Relaxed crystal structures

ZrGe (Pm-3m), relaxed in r2SCAN:
{"group": "Pm-3m", "cell": {"a": 3.367}, "sites": [["Zr", "1a", 0, 0, 0], ["Ge", "1b", 0.5, 0.5, 0.5]]}

ZrIr (Pm-3m), relaxed in r2SCAN:
{"group": "Pm-3m", "cell": {"a": 3.292}, "sites": [["Zr", "1a", 0, 0, 0], ["Ir", "1b", 0.5, 0.5, 0.5]]}
